Relaxed surfaces of SrAl2Au2 (I4/mmm)

Miller indices refer to the conventional cell with roughly a = 4.3 Å, c = 11.4 Å. A slab's termination, or an adsorbate's site, needn't be the most stable one. Unless it was free, the lattice is the bulk crystal's, which may come from another functional.

A (001) slab (12 Al, 12 Au and 6 Sr atoms), relaxed in r2SCAN:
30
Lattice="6.1556 0 0 0 6.1556 0 0 0 32.3917" pbc="T T F"
Sr 0 0 7.954
Au 3.078 0 9.207
Au 0 3.078 9.208
Al 1.572 1.571 10.51
Al 4.584 1.571 10.51
Al 1.572 4.584 10.51
Al 4.584 4.584 10.51
Au 0 0 11.881
Au 3.078 3.078 11.954
Sr 3.078 0 13.379
Sr 0 3.078 13.365
Au 0 0 14.771
Au 3.078 3.078 14.816
Al 1.52 1.539 16.196
Al 4.635 1.539 16.196
Al 1.52 4.617 16.196
Al 4.635 4.617 16.196
Au 3.078 0 17.575
Au 0 3.078 17.62
Sr 0 0 19.027
Sr 3.078 3.078 19.013
Au 3.078 0 20.438
Au 0 3.078 20.511
Al 1.572 1.506 21.882
Al 4.584 1.506 21.882
Al 1.572 4.649 21.882
Al 4.584 4.649 21.882
Au 0 0 23.184
Au 3.078 3.078 23.185
Sr 0 3.078 24.438

A (001) slab (6 Al, 6 Au and 3 Sr atoms), relaxed in r2SCAN with the first 7 atoms held:
15
Lattice="4.3527 0 0 0 4.3527 0 0 0 30.952" pbc="T T F"
Sr 0 0 11.924
Au 2.176 2.176 13.364
Al 2.176 0 14.756
Al 0 2.176 14.756
Au 0 0 16.148
Sr 2.176 2.176 17.588
Au 0 0 19.028
Au 0 0 7.762
Al 2.176 0 9.041
Al 0 2.176 9.041
Au 2.176 2.176 10.441
Al 2.176 0 20.42
Al 0 2.176 20.42
Au 2.176 2.176 21.845
Sr 0 0 23.086

A (103) slab (10 Al, 10 Au and 5 Sr atoms), relaxed in r2SCAN:
25
Lattice="4.3527 0 0 -2.1763 8.6434 0 0 0 28.2352" pbc="T T F"
Al 2.177 1.779 7.887
Au 0.001 7.876 8.206
Sr 2.178 5.272 8.393
Au 0 2.731 8.741
Al 0.001 0.168 9.063
Al 0.002 7.131 10.608
Au 0 4.601 10.89
Sr 2.177 2.038 11.321
Au 2.179 8.106 11.575
Al 2.177 5.535 11.962
Al 0 3.927 13.383
Au -0.001 1.367 13.784
Sr 0 7.423 14.118
Au 2.177 4.835 14.451
Al 2.176 2.276 14.852
Al -0.001 0.668 16.273
Au 2.174 6.74 16.66
Sr 0 4.164 16.914
Au 2.176 1.602 17.345
Al -0.002 7.715 17.627
Al 2.175 6.035 19.172
Au 2.176 3.472 19.494
Sr -0.001 0.931 19.842
Au -0.001 6.97 20.029
Al -0.001 4.423 20.348

A (112) slab (12 Al, 12 Au and 6 Sr atoms), relaxed in r2SCAN:
30
Lattice="6.1556 0 0 0 6.4462 0 0 0 30.2965" pbc="T T F"
Au 0 3.532 8.072
Sr 3.078 4.868 8.341
Al 1.631 1.614 8.422
Al 4.524 1.614 8.422
Au 0 6.187 8.99
Au 3.078 2.262 10.493
Al 1.525 0.247 11.031
Al 4.631 0.247 11.031
Sr 0 3.492 11.166
Au 3.078 4.785 11.785
Au 0 0.733 13.072
Sr 3.078 2.007 13.805
Al 1.54 5.247 13.805
Al 4.615 5.247 13.805
Au 0 3.272 14.476
Au 3.078 5.78 15.82
Sr 0 0.598 16.492
Al 1.537 3.805 16.491
Al 4.618 3.805 16.491
Au 3.078 1.873 17.225
Au 0 4.267 18.512
Sr 3.078 5.56 19.13
Al 1.553 2.358 19.265
Al 4.603 2.358 19.265
Au 0 0.344 19.804
Au 3.078 2.865 21.307
Al 1.447 0.991 21.874
Al 4.709 0.991 21.874
Sr 0 4.184 21.955
Au 3.078 5.52 22.224

A (104) slab (18 Al, 18 Au and 9 Sr atoms), relaxed in r2SCAN with the first 20 atoms held:
45
Lattice="4.3527 0 0 0 20.7715 0 0 0 26.0819" pbc="T T F"
Au 0 19.427 11.241
Sr 2.176 1.265 11.261
Au 0 3.874 11.281
Al 0 6.457 11.261
Al 0 16.843 11.261
Al 2.176 4.633 12.448
Au 2.176 7.217 12.428
Sr 0 9.826 12.448
Al 2.176 15.019 12.448
Au 2.176 12.436 12.467
Al 0 2.809 13.634
Al 0 13.195 13.634
Au 0 15.778 13.614
Sr 2.176 18.388 13.634
Au 0 0.226 13.654
Al 2.176 0.985 14.821
Au 2.176 3.568 14.801
Sr 0 6.178 14.821
Au 2.176 8.787 14.841
Al 2.176 11.371 14.821
Al 2.176 1.514 7.809
Au 2.176 19.76 7.789
Au 0 2.262 8.87
Sr 2.176 4.856 8.872
Al 0 20.43 8.857
Au 0 7.503 8.987
Al 0 10.076 9.047
Al 2.176 8.281 10.005
Au 2.176 10.874 10.047
Al 2.176 18.612 10.032
Sr 0 13.463 10.055
Au 2.176 16.078 10.191
Al 0 9.579 15.945
Au 0 12.144 15.989
Sr 2.176 14.769 15.984
Au 0 17.342 16.036
Al 0 19.928 16.072
Al 2.176 18.121 17.061
Au 2.176 20.689 17.088
Sr 0 2.548 17.213
Au 2.176 5.105 17.232
Al 2.176 7.668 17.261
Al 0 5.915 18.244
Au 0 8.489 18.23
Sr 2.176 10.955 18.209

A (105) slab (24 Al, 24 Au and 12 Sr atoms), relaxed in r2SCAN:
60
Lattice="8.7054 0 0 -2.1763 12.2675 0 0 0 27.4578" pbc="T T F"
Sr 0.002 0.146 7.892
Au 2.138 2.665 8.09
Au 6.56 2.661 8.092
Al 2.188 5.208 8.31
Al 6.522 5.202 8.319
Al -0.004 3.324 9.19
Al 4.35 3.268 9.151
Au 0.006 5.865 9.419
Au 4.351 5.859 9.423
Sr 2.178 8.431 9.693
Sr 6.527 8.366 9.77
Au -0.038 10.996 10.053
Au 4.392 10.991 10.063
Al 2.233 1.279 10.192
Al 6.474 1.274 10.192
Al 2.174 11.645 11.148
Al 6.531 11.648 11.25
Au 0 1.96 11.388
Au 4.354 1.984 11.427
Sr 2.175 4.555 11.76
Sr 6.533 4.553 11.769
Au 0.003 7.149 11.978
Au 4.351 7.134 11.986
Al 0.004 9.697 12.25
Al 4.348 9.684 12.252
Al 2.176 7.777 13.224
Al 6.529 7.774 13.243
Au 2.176 10.366 13.447
Au 6.526 10.361 13.475
Sr 2.178 0.688 13.729
Sr 6.528 0.681 13.729
Au 0.003 3.275 13.983
Au 4.353 3.271 14.011
Al 0 5.862 14.215
Al 4.353 5.859 14.234
Al 6.525 3.94 15.208
Al 2.181 3.953 15.205
Au 2.178 6.503 15.472
Au 6.526 6.487 15.48
Sr -0.004 9.084 15.689
Sr 4.354 9.082 15.698
Au 2.175 11.653 16.031
Au 6.529 11.677 16.07
Al -0.002 1.989 16.208
Al 4.355 1.991 16.31
Al 2.231 0.095 17.266
Al 6.473 0.09 17.266
Au 2.138 2.646 17.394
Au 6.567 2.641 17.405
Sr 0.002 5.27 17.688
Sr 4.351 5.206 17.765
Au 2.178 7.778 18.035
Au 6.524 7.772 18.039
Al 6.533 10.312 18.268
Al 2.179 10.369 18.307
Al 0.007 8.435 19.139
Al 4.341 8.429 19.148
Au -0.031 10.976 19.366
Au 4.391 10.972 19.367
Sr -0.002 1.224 19.566

A (116) slab (14 Al, 14 Au and 7 Sr atoms), relaxed in r2SCAN:
35
Lattice="6.1556 0 0 0 10.8322 0 0 0 25.82" pbc="T T F"
Au 0 3.806 7.823
Al 1.655 5.72 8.012
Al 4.501 5.72 8.012
Sr 0 0.373 8.173
Au 0 7.595 8.594
Au 3.078 1.052 9.399
Al 1.571 3.099 9.655
Al 4.584 3.099 9.655
Sr 3.078 8.491 9.717
Au 3.078 5.154 10.124
Au 0 9.277 10.843
Al 1.491 0.482 11.312
Al 4.665 0.482 11.312
Sr 0 5.896 11.336
Au 0 2.559 11.661
Au 3.078 6.701 12.565
Sr 3.078 3.3 12.91
Al 1.488 8.716 12.91
Al 4.668 8.716 12.91
Au 3.078 10.73 13.255
Au 0 4.04 14.159
Sr 0 0.703 14.484
Al 1.491 6.117 14.508
Al 4.665 6.117 14.508
Au 0 8.154 14.977
Au 3.078 1.445 15.696
Sr 3.078 8.94 16.103
Al 1.571 3.5 16.165
Al 4.584 3.5 16.165
Au 3.078 5.547 16.421
Au 0 9.836 17.226
Sr 0 6.226 17.647
Al 1.655 0.879 17.808
Al 4.501 0.879 17.808
Au 0 2.793 17.997

A (114) slab (24 Al, 24 Au and 12 Sr atoms), relaxed in r2SCAN:
60
Lattice="6.1556 0 0 0 16.7298 0 0 0 27.904" pbc="T T F"
Sr 0 16.591 7.808
Al 1.388 2.878 8.727
Al 4.767 2.878 8.727
Al 1.651 11.353 8.677
Al 4.504 11.353 8.677
Au 3.078 0.964 8.791
Au 0 9.451 8.858
Au 0 13.306 8.912
Au 3.078 4.74 9.055
Sr 0 6.087 9.643
Sr 3.078 14.42 9.804
Au 3.078 6.988 10.718
Al 1.525 0.762 10.828
Al 4.63 0.762 10.828
Al 1.589 9.082 10.782
Al 4.566 9.082 10.782
Au 3.078 11.214 10.844
Au 0 15.414 10.786
Au 0 2.869 10.964
Sr 0 12.186 11.936
Sr 3.078 3.794 11.985
Al 1.543 6.923 12.816
Al 4.613 6.923 12.816
Au 0 8.989 12.828
Au 3.078 0.604 12.888
Au 3.078 13.21 12.947
Al 1.522 15.274 12.877
Al 4.634 15.274 12.877
Au 0 4.863 13.012
Sr 3.078 9.942 13.907
Sr 0 1.563 13.997
Au 3.078 6.642 14.892
Au 0 10.902 15.016
Al 1.556 12.961 15.027
Al 4.6 12.961 15.027
Au 0 15.025 14.957
Au 3.078 2.516 15.076
Al 1.535 4.582 15.088
Al 4.621 4.582 15.088
Sr 0 7.711 15.919
Sr 3.078 16.049 15.968
Au 3.078 8.637 16.94
Au 0 0.291 17.06
Al 1.488 2.424 17.122
Al 4.667 2.424 17.122
Al 1.553 10.743 17.076
Al 4.603 10.743 17.076
Au 3.078 12.821 17.118
Au 0 4.517 17.186
Sr 0 13.815 18.1
Sr 3.078 5.418 18.261
Au 0 6.765 18.849
Au 3.078 2.054 19.046
Au 3.078 14.929 18.992
Au 0 10.541 19.113
Al 1.427 0.152 19.227
Al 4.729 0.152 19.227
Al 1.689 8.628 19.177
Al 4.466 8.628 19.177
Sr 3.078 11.644 20.096

A (102) slab (24 Al, 24 Au and 12 Sr atoms), relaxed in r2SCAN:
60
Lattice="4.3527 0 0 0 28.573 0 0 0 25.7538" pbc="T T F"
Al 0 24.97 7.867
Sr 0 28.452 7.888
Al 0 10.697 7.985
Au 2.176 26.061 8.519
Au 0 8.208 8.669
Au 0 22.529 8.682
Au 2.176 11.739 8.762
Al 2.176 2.211 9.412
Sr 2.176 5.689 9.371
Al 2.176 9.267 9.358
Al 2.176 23.617 9.36
Sr 2.176 20.009 9.465
Al 2.176 16.461 9.679
Au 0 3.268 10.174
Au 2.176 28.366 10.255
Au 2.176 14.011 10.377
Au 0 17.573 10.373
Al 0 0.856 11.172
Al 0 8.006 11.168
Al 0 15.128 11.164
Al 0 22.295 11.195
Sr 0 25.893 11.201
Sr 0 11.606 11.263
Au 0 5.578 11.969
Au 2.176 9.145 11.965
Au 0 19.892 12.02
Au 2.176 23.445 11.972
Sr 2.176 3.14 12.774
Al 2.176 6.69 12.807
Al 2.176 28.177 12.84
Al 2.176 13.926 12.947
Al 2.176 21.012 12.914
Sr 2.176 17.476 12.98
Au 0 0.724 13.734
Au 2.176 11.471 13.788
Au 0 15.038 13.785
Au 2.176 25.744 13.782
Sr 0 9.01 14.491
Al 0 5.488 14.59
Al 0 12.61 14.586
Al 0 19.76 14.581
Sr 0 23.296 14.553
Al 0 26.894 14.558
Au 0 3.043 15.381
Au 2.176 6.606 15.377
Au 2.176 20.823 15.499
Au 0 17.348 15.58
Al 2.176 4.155 16.075
Sr 2.176 0.607 16.289
Al 2.176 18.405 16.342
Al 2.176 11.35 16.396
Sr 2.176 14.927 16.383
Al 2.176 25.572 16.394
Au 2.176 8.877 16.992
Au 0 12.408 17.085
Au 0 26.66 17.071
Au 2.176 23.128 17.235
Al 0 9.919 17.769
Sr 0 20.737 17.866
Al 0 24.219 17.887
